Relaxed structures: P-4m2 AlInAs2(100) [zincblende (110)] on Cmcm NaAlF4(010)

3 cells of AlInAs2(100) on 4 of NaAlF4(010), with [011] along [100]; the film is strained by +2.6% and +0.0% in the plane and −0.7% along its normal. The learned potential PET-MAD placed the film on the substrate, for up to three pairs of terminations. DFT then relaxed up to 6 Å on each side of the interface, with the rest of the substrate held and the rest of the film rigid, and the same atoms of each slab alone.

The interface (42 Al, 36 As, 96 F, 18 In and 24 Na atoms), relaxed in r2SCAN+rVV10:
216
Lattice="7.2127 0 0 0 10.4296 0 0 0 60.48" pbc="T T F"
F 3.605 0.036 7.41
F 7.211 0.036 7.41
F 3.606 2.583 7.42
F 7.212 2.583 7.42
Na 1.801 3.917 7.401
Na 5.407 3.917 7.401
F 3.605 5.251 7.41
F 7.211 5.251 7.41
F 3.606 7.798 7.42
F 7.212 7.798 7.42
Na 1.801 9.132 7.401
Na 5.407 9.132 7.401
Al 0 1.304 8.624
Al 3.606 1.304 8.624
Al 0 6.519 8.624
Al 3.606 6.519 8.624
F 1.802 1.302 8.719
F 5.409 1.302 8.719
F 1.802 6.516 8.719
F 5.409 6.516 8.719
F 3.604 2.602 9.931
F 7.21 2.602 9.931
F 0 5.211 9.923
F 3.606 5.211 9.923
F 3.604 7.816 9.931
F 7.21 7.816 9.931
F 0 10.426 9.923
F 3.606 10.426 9.923
F 1.803 3.912 11.133
F 5.41 3.912 11.133
F 1.803 9.127 11.133
F 5.41 9.127 11.133
Al 0.001 3.911 11.198
Al 3.607 3.911 11.198
Al 0.001 9.126 11.198
Al 3.607 9.126 11.198
F 0 2.666 12.461
F 3.606 2.666 12.461
F 0 5.156 12.461
F 3.606 5.156 12.461
F 0 7.881 12.461
F 3.606 7.881 12.461
F 0 10.371 12.461
F 3.606 10.371 12.461
Na 1.803 1.304 12.815
Na 5.41 1.304 12.815
Na 1.803 6.518 12.815
Na 5.41 6.518 12.815
Na 0 3.911 14.429
Na 3.606 3.911 14.429
Na 0 9.126 14.429
Na 3.606 9.126 14.429
F 1.803 0.059 14.783
F 5.41 0.059 14.783
F 1.803 2.549 14.783
F 5.41 2.549 14.783
F 1.803 5.274 14.783
F 5.41 5.274 14.783
F 1.803 7.764 14.783
F 5.41 7.764 14.783
Al 1.803 1.304 16.047
Al 5.41 1.304 16.047
Al 1.803 6.518 16.047
Al 5.41 6.518 16.047
F 0 1.304 16.11
F 3.606 1.304 16.11
F 0 6.518 16.11
F 3.606 6.518 16.11
F 1.803 0 17.313
F 5.41 0 17.313
F 1.803 2.607 17.313
F 5.41 2.607 17.313
F 1.803 5.215 17.313
F 5.41 5.215 17.313
F 1.803 7.822 17.313
F 5.41 7.822 17.313
F 0 3.911 18.517
F 3.606 3.911 18.517
F 0 9.126 18.517
F 3.606 9.126 18.517
Al 1.803 3.911 18.58
Al 5.41 3.911 18.58
Al 1.803 9.126 18.58
Al 5.41 9.126 18.58
F 1.803 2.666 19.844
F 5.41 2.666 19.844
F 1.803 5.156 19.844
F 5.41 5.156 19.844
F 1.803 7.881 19.844
F 5.41 7.881 19.844
F 1.803 10.371 19.844
F 5.41 10.371 19.844
Na 0 1.304 20.197
Na 3.606 1.304 20.197
Na 0 6.518 20.197
Na 3.606 6.518 20.197
Na 1.803 3.911 21.812
Na 5.41 3.911 21.812
Na 1.803 9.126 21.812
Na 5.41 9.126 21.812
F 0 0.059 22.166
F 3.606 0.059 22.166
F 0 2.549 22.166
F 3.606 2.549 22.166
F 0 5.274 22.166
F 3.606 5.274 22.166
F 0 7.764 22.166
F 3.606 7.764 22.166
Al 0.001 1.298 23.428
Al 3.607 1.306 23.429
Al 3.608 6.523 23.433
Al 7.208 6.516 23.432
F 1.802 1.212 23.509
F 5.41 1.383 23.494
F 1.802 6.355 23.513
F 5.407 6.687 23.513
F 3.519 2.658 24.638
F 3.714 0.005 24.713
F 0.084 2.583 24.721
F 3.786 5.229 24.705
F 7.013 5.178 24.664
F 0.197 7.81 24.715
F 3.4 7.836 24.707
F 7.103 10.393 24.673
F 1.786 4.19 25.79
F 5.406 8.836 25.842
F 5.398 3.643 25.99
Al 3.58 3.909 25.976
Al 7.21 3.903 25.987
Al 3.619 9.132 26.013
Al 7.199 9.138 26
F 1.807 9.411 25.998
Na 1.786 6.431 26.861
F 3.341 2.597 27.095
F 7.104 5.2 27.149
Na 5.381 1.54 27.158
F 0.189 2.685 27.249
F 3.682 5.16 27.205
F 0.131 7.888 27.209
F 3.478 7.857 27.222
F 3.844 10.375 27.231
F 6.975 10.421 27.176
Na 1.776 1.062 27.382
Na 5.415 6.642 27.366
As 4.548 2.779 30.05
As 6.919 6.271 30.119
As 2.11 9.774 30.064
In 6.87 3.738 30.63
In 2.029 7.263 30.645
In 4.446 0.258 30.664
Al 1.161 0.024 32.219
As 1.298 2.534 32.241
Al 3.589 3.495 32.194
As 3.674 6.016 32.23
Al 5.97 6.976 32.255
As 6.084 9.481 32.266
In 4.761 0.059 34.342
As 4.663 2.719 34.312
In 7.179 3.522 34.327
As 7.068 6.178 34.333
In 2.362 7.001 34.332
As 2.256 9.663 34.317
Al 1.156 0.036 36.373
As 1.272 2.541 36.374
Al 3.56 3.513 36.373
As 3.676 6.018 36.374
Al 5.965 6.989 36.373
As 6.08 9.495 36.374
In 4.767 0.046 38.43
As 4.672 2.702 38.428
In 7.171 3.522 38.43
As 7.076 6.178 38.428
In 2.363 6.999 38.43
As 2.268 9.655 38.428
Al 1.156 0.036 40.483
As 1.272 2.541 40.485
Al 3.56 3.513 40.483
As 3.676 6.018 40.485
Al 5.965 6.989 40.483
As 6.08 9.495 40.485
In 4.767 0.046 42.54
As 4.672 2.702 42.539
In 7.171 3.522 42.54
As 7.076 6.178 42.539
In 2.363 6.999 42.54
As 2.268 9.655 42.539
Al 1.156 0.036 44.594
As 1.272 2.541 44.595
Al 3.56 3.513 44.594
As 3.676 6.018 44.595
Al 5.965 6.989 44.594
As 6.08 9.495 44.595
As 4.672 2.702 46.649
As 7.076 6.178 46.649
As 2.268 9.655 46.649
In 4.767 0.046 46.651
In 7.171 3.522 46.651
In 2.363 6.999 46.651
Al 1.144 0.048 48.679
As 1.252 2.56 48.732
Al 3.548 3.524 48.679
As 3.656 6.037 48.732
Al 5.952 7.001 48.679
As 6.06 9.513 48.732
As 4.694 2.683 50.71
As 7.098 6.159 50.71
As 2.29 9.636 50.71
In 4.788 0.031 50.875
In 7.192 3.507 50.875
In 2.384 6.984 50.875
Al 0.831 0.257 52.349
Al 3.236 3.733 52.349
Al 5.64 7.21 52.349
As 1.16 2.607 53.079
As 3.565 6.084 53.079
As 5.969 9.561 53.079

The strained slab of P-4m2 AlInAs2(100) [zincblende (110)] alone (18 Al, 36 As and 18 In atoms), relaxed in r2SCAN+rVV10:
72
Lattice="7.2127 0 0 0 10.4296 0 0 0 38.4" pbc="T T F"
As 4.512 2.81 7.682
As 6.916 6.286 7.682
As 2.108 9.763 7.682
In 4.421 0.298 8.316
In 6.826 3.775 8.316
In 2.017 7.251 8.316
Al 1.165 0.024 9.842
Al 3.569 3.501 9.841
Al 5.974 6.978 9.841
As 1.27 2.539 9.886
As 3.675 6.016 9.886
As 6.079 9.492 9.886
As 4.655 2.708 11.948
As 7.06 6.184 11.948
As 2.252 9.661 11.948
In 4.763 0.05 11.972
In 7.167 3.527 11.973
In 2.359 7.003 11.973
Al 1.156 0.036 14.012
As 1.272 2.541 14.013
Al 3.56 3.513 14.012
As 3.676 6.018 14.013
Al 5.965 6.989 14.012
As 6.08 9.495 14.013
In 4.767 0.046 16.069
As 4.672 2.702 16.067
In 7.171 3.522 16.069
As 7.076 6.178 16.067
In 2.363 6.999 16.069
As 2.268 9.655 16.067
Al 1.156 0.036 18.122
As 1.272 2.541 18.123
Al 3.56 3.513 18.122
As 3.676 6.018 18.123
Al 5.965 6.989 18.122
As 6.08 9.495 18.123
In 4.767 0.046 20.179
As 4.672 2.702 20.177
In 7.171 3.522 20.179
As 7.076 6.178 20.177
In 2.363 6.999 20.179
As 2.268 9.655 20.177
Al 1.156 0.036 22.233
As 1.272 2.541 22.234
Al 3.56 3.513 22.233
As 3.676 6.018 22.234
Al 5.965 6.989 22.233
As 6.08 9.495 22.234
In 4.767 0.046 24.29
As 4.672 2.702 24.288
In 7.171 3.522 24.29
As 7.076 6.178 24.288
In 2.363 6.999 24.29
As 2.268 9.655 24.288
Al 1.144 0.048 26.318
Al 3.548 3.524 26.318
Al 5.952 7.001 26.318
As 1.252 2.56 26.371
As 3.656 6.037 26.371
As 6.06 9.513 26.371
As 4.694 2.683 28.349
As 7.098 6.159 28.349
As 2.29 9.636 28.349
In 4.788 0.031 28.513
In 7.192 3.507 28.513
In 2.384 6.984 28.513
Al 0.831 0.257 29.988
Al 3.236 3.733 29.988
Al 5.64 7.21 29.988
As 1.16 2.607 30.717
As 3.565 6.084 30.717
As 5.969 9.561 30.717

The interface (42 Al, 36 As, 96 F, 18 In and 24 Na atoms), relaxed in r2SCAN+rVV10:
216
Lattice="7.2127 0 0 0 10.4296 0 0 0 60.48" pbc="T T F"
F 3.605 0.036 7.384
F 7.211 0.036 7.384
F 3.606 2.583 7.394
F 7.212 2.583 7.394
Na 1.801 3.917 7.376
Na 5.407 3.917 7.376
F 3.605 5.251 7.384
F 7.211 5.251 7.384
F 3.606 7.798 7.394
F 7.212 7.798 7.394
Na 1.801 9.132 7.376
Na 5.407 9.132 7.376
Al 0 1.304 8.599
Al 3.606 1.304 8.599
Al 0 6.519 8.599
Al 3.606 6.519 8.599
F 1.802 1.302 8.693
F 5.409 1.302 8.693
F 1.802 6.516 8.693
F 5.409 6.516 8.693
F 3.604 2.602 9.905
F 7.21 2.602 9.905
F 0 5.211 9.897
F 3.606 5.211 9.897
F 3.604 7.816 9.905
F 7.21 7.816 9.905
F 0 10.426 9.897
F 3.606 10.426 9.897
F 1.803 3.912 11.107
F 5.41 3.912 11.107
F 1.803 9.127 11.107
F 5.41 9.127 11.107
Al 0.001 3.911 11.173
Al 3.607 3.911 11.173
Al 0.001 9.126 11.173
Al 3.607 9.126 11.173
F 0 2.666 12.435
F 3.606 2.666 12.435
F 0 5.156 12.435
F 3.606 5.156 12.435
F 0 7.881 12.435
F 3.606 7.881 12.435
F 0 10.371 12.435
F 3.606 10.371 12.435
Na 1.803 1.304 12.789
Na 5.41 1.304 12.789
Na 1.803 6.518 12.789
Na 5.41 6.518 12.789
Na 0 3.911 14.403
Na 3.606 3.911 14.403
Na 0 9.126 14.403
Na 3.606 9.126 14.403
F 1.803 0.059 14.757
F 5.41 0.059 14.757
F 1.803 2.549 14.757
F 5.41 2.549 14.757
F 1.803 5.274 14.757
F 5.41 5.274 14.757
F 1.803 7.764 14.757
F 5.41 7.764 14.757
Al 1.803 1.304 16.021
Al 5.41 1.304 16.021
Al 1.803 6.518 16.021
Al 5.41 6.518 16.021
F 0 1.304 16.084
F 3.606 1.304 16.084
F 0 6.518 16.084
F 3.606 6.518 16.084
F 1.803 0 17.287
F 5.41 0 17.287
F 1.803 2.607 17.287
F 5.41 2.607 17.287
F 1.803 5.215 17.287
F 5.41 5.215 17.287
F 1.803 7.822 17.287
F 5.41 7.822 17.287
F 0 3.911 18.491
F 3.606 3.911 18.491
F 0 9.126 18.491
F 3.606 9.126 18.491
Al 1.803 3.911 18.554
Al 5.41 3.911 18.554
Al 1.803 9.126 18.554
Al 5.41 9.126 18.554
F 1.803 2.666 19.818
F 5.41 2.666 19.818
F 1.803 5.156 19.818
F 5.41 5.156 19.818
F 1.803 7.881 19.818
F 5.41 7.881 19.818
F 1.803 10.371 19.818
F 5.41 10.371 19.818
Na 0 1.304 20.172
Na 3.606 1.304 20.172
Na 0 6.518 20.172
Na 3.606 6.518 20.172
Na 1.803 3.911 21.786
Na 5.41 3.911 21.786
Na 1.803 9.126 21.786
Na 5.41 9.126 21.786
F 0 0.059 22.14
F 3.606 0.059 22.14
F 0 2.549 22.14
F 3.606 2.549 22.14
F 0 5.274 22.14
F 3.606 5.274 22.14
F 0 7.764 22.14
F 3.606 7.764 22.14
Al 3.606 1.297 23.403
Al 7.211 1.305 23.403
Al 3.6 6.516 23.406
Al 7.211 6.522 23.407
F 5.408 1.206 23.475
F 1.803 1.392 23.471
F 5.407 6.368 23.482
F 1.799 6.677 23.479
F 7.107 2.65 24.621
F 3.419 5.182 24.64
F 3.49 10.397 24.649
F 0.112 0.007 24.685
F 3.704 2.586 24.689
F 0.168 5.228 24.679
F 3.789 7.808 24.687
F 7.02 7.834 24.677
F 5.392 4.189 25.793
F 1.796 8.846 25.826
F 1.789 3.637 25.939
Al 3.6 3.901 25.959
Al 7.188 3.908 25.954
Al 0.005 9.129 25.982
Al 3.59 9.132 25.972
F 5.408 9.4 25.952
Na 5.392 6.409 26.93
Na 1.78 1.516 27.125
F 6.968 2.604 27.089
F 3.481 5.192 27.127
F 3.782 2.675 27.208
F 0.091 5.156 27.182
F 3.732 7.882 27.184
F 7.082 7.856 27.189
F 0.208 10.376 27.199
F 3.386 10.411 27.152
Na 5.38 1.076 27.364
Na 1.798 6.647 27.359
As 0.97 2.695 30.078
As 3.347 6.186 30.107
As 5.766 9.675 30.065
Al 0.644 0.337 30.799
Al 3.053 3.814 30.777
Al 5.422 7.333 30.795
In 4.593 0.116 32.281
In 6.998 3.596 32.278
In 2.182 7.072 32.315
As 4.503 2.765 32.436
As 6.888 6.253 32.426
As 2.094 9.718 32.452
As 1.047 2.649 34.422
As 3.453 6.114 34.438
As 5.853 9.597 34.425
Al 0.947 0.128 34.484
Al 3.357 3.599 34.48
Al 5.758 7.078 34.481
In 4.569 0.125 36.518
As 4.474 2.781 36.516
In 6.973 3.602 36.518
As 6.878 6.258 36.516
In 2.165 7.078 36.518
As 2.07 9.734 36.516
Al 0.958 0.116 38.571
As 1.074 2.621 38.572
Al 3.362 3.593 38.571
As 3.478 6.098 38.572
Al 5.767 7.069 38.571
As 5.882 9.574 38.572
In 4.569 0.125 40.628
As 4.474 2.781 40.626
In 6.973 3.602 40.628
As 6.878 6.258 40.626
In 2.165 7.078 40.628
As 2.07 9.734 40.626
Al 0.958 0.116 42.681
As 1.074 2.621 42.683
Al 3.362 3.593 42.681
As 3.478 6.098 42.683
Al 5.767 7.069 42.681
As 5.882 9.574 42.683
In 4.569 0.125 44.738
As 4.474 2.781 44.736
In 6.973 3.602 44.738
As 6.878 6.258 44.736
In 2.165 7.078 44.738
As 2.07 9.734 44.736
Al 0.958 0.116 46.792
As 1.074 2.621 46.793
Al 3.362 3.593 46.792
As 3.478 6.098 46.793
Al 5.767 7.069 46.792
As 5.882 9.574 46.793
In 4.56 0.138 48.823
In 6.965 3.614 48.823
In 2.156 7.091 48.823
As 4.455 2.797 48.858
As 6.859 6.273 48.858
As 2.051 9.75 48.858
As 1.069 2.619 50.909
As 3.474 6.096 50.909
As 5.878 9.572 50.909
Al 0.952 0.112 50.962
Al 3.356 3.589 50.962
Al 5.761 7.065 50.962
In 4.214 0.384 52.473
In 6.618 3.861 52.473
In 1.809 7.337 52.473
As 4.305 2.895 53.12
As 6.709 6.372 53.12
As 1.901 9.848 53.12

The strained slab of P-4m2 AlInAs2(100) [zincblende (110)] alone (18 Al, 36 As and 18 In atoms), relaxed in r2SCAN+rVV10:
72
Lattice="7.2127 0 0 0 10.4296 0 0 0 38.4" pbc="T T F"
As 0.94 2.69 7.664
As 3.345 6.167 7.664
As 5.749 9.644 7.664
Al 0.609 0.342 8.408
Al 3.013 3.817 8.408
Al 5.417 7.295 8.409
In 4.575 0.104 9.876
In 6.979 3.58 9.876
In 2.171 7.057 9.876
As 4.48 2.754 10.042
As 6.884 6.231 10.042
As 2.076 9.707 10.042
As 1.03 2.636 12.021
As 3.434 6.113 12.021
As 5.839 9.589 12.021
Al 0.934 0.117 12.08
Al 3.338 3.594 12.08
Al 5.742 7.07 12.08
In 4.553 0.118 14.113
As 4.458 2.774 14.111
In 6.957 3.594 14.113
As 6.862 6.25 14.111
In 2.148 7.071 14.113
As 2.054 9.727 14.111
Al 0.942 0.108 16.166
As 1.057 2.614 16.168
Al 3.346 3.585 16.166
As 3.461 6.09 16.168
Al 5.75 7.062 16.166
As 5.866 9.567 16.168
In 4.553 0.118 18.223
As 4.458 2.774 18.221
In 6.957 3.594 18.223
As 6.862 6.25 18.221
In 2.148 7.071 18.223
As 2.054 9.727 18.221
Al 0.942 0.108 20.277
As 1.057 2.614 20.278
Al 3.346 3.585 20.277
As 3.461 6.09 20.278
Al 5.75 7.062 20.277
As 5.866 9.567 20.278
In 4.553 0.118 22.334
As 4.458 2.774 22.332
In 6.957 3.594 22.334
As 6.862 6.25 22.332
In 2.148 7.071 22.334
As 2.054 9.727 22.332
Al 0.942 0.108 24.387
As 1.057 2.614 24.388
Al 3.346 3.585 24.387
As 3.461 6.09 24.388
Al 5.75 7.062 24.387
As 5.866 9.567 24.388
In 4.544 0.13 26.418
In 6.948 3.607 26.418
In 2.14 7.083 26.418
As 4.439 2.789 26.453
As 6.843 6.266 26.453
As 2.034 9.742 26.453
As 1.053 2.611 28.504
As 3.457 6.088 28.504
As 5.862 9.565 28.504
Al 0.936 0.105 28.558
Al 3.34 3.581 28.558
Al 5.744 7.058 28.558
In 4.197 0.377 30.068
In 6.601 3.853 30.068
In 1.793 7.33 30.068
As 4.289 2.888 30.715
As 6.693 6.364 30.715
As 1.884 9.841 30.715
